Relaxed structures from a DFT study of the gas-phase abstraction WOF4 + H → WOF3 + HF

They can include metastable forms and fragments. Learned potentials proposed many of the starting structures.

The products' complex (4 F, 1 H, 1 O and 1 W atoms, doublet), relaxed in ωB97X-D3(BJ):
7
pbc="F F F"
W -0.253 -0.425 -0.239
F 1.624 -0.179 0.089
F -1.218 0.765 -1.335
F -0.008 -1.626 -1.658
F 0.011 1.425 1.057
O -1.102 -1.328 0.888
H 0.946 1.368 1.199

The reactants' complex (4 F, 1 H, 1 O and 1 W atoms, doublet), relaxed in ωB97X-D3(BJ):
7
pbc="F F F"
W 0.357 -0.328 -0.592
F 1.816 0.678 -0.056
F -1.254 -0.446 -1.497
F 1.153 -0.359 -2.263
F -0.589 0.586 0.71
O 0.616 -1.846 0.042
H -2.098 1.714 3.656
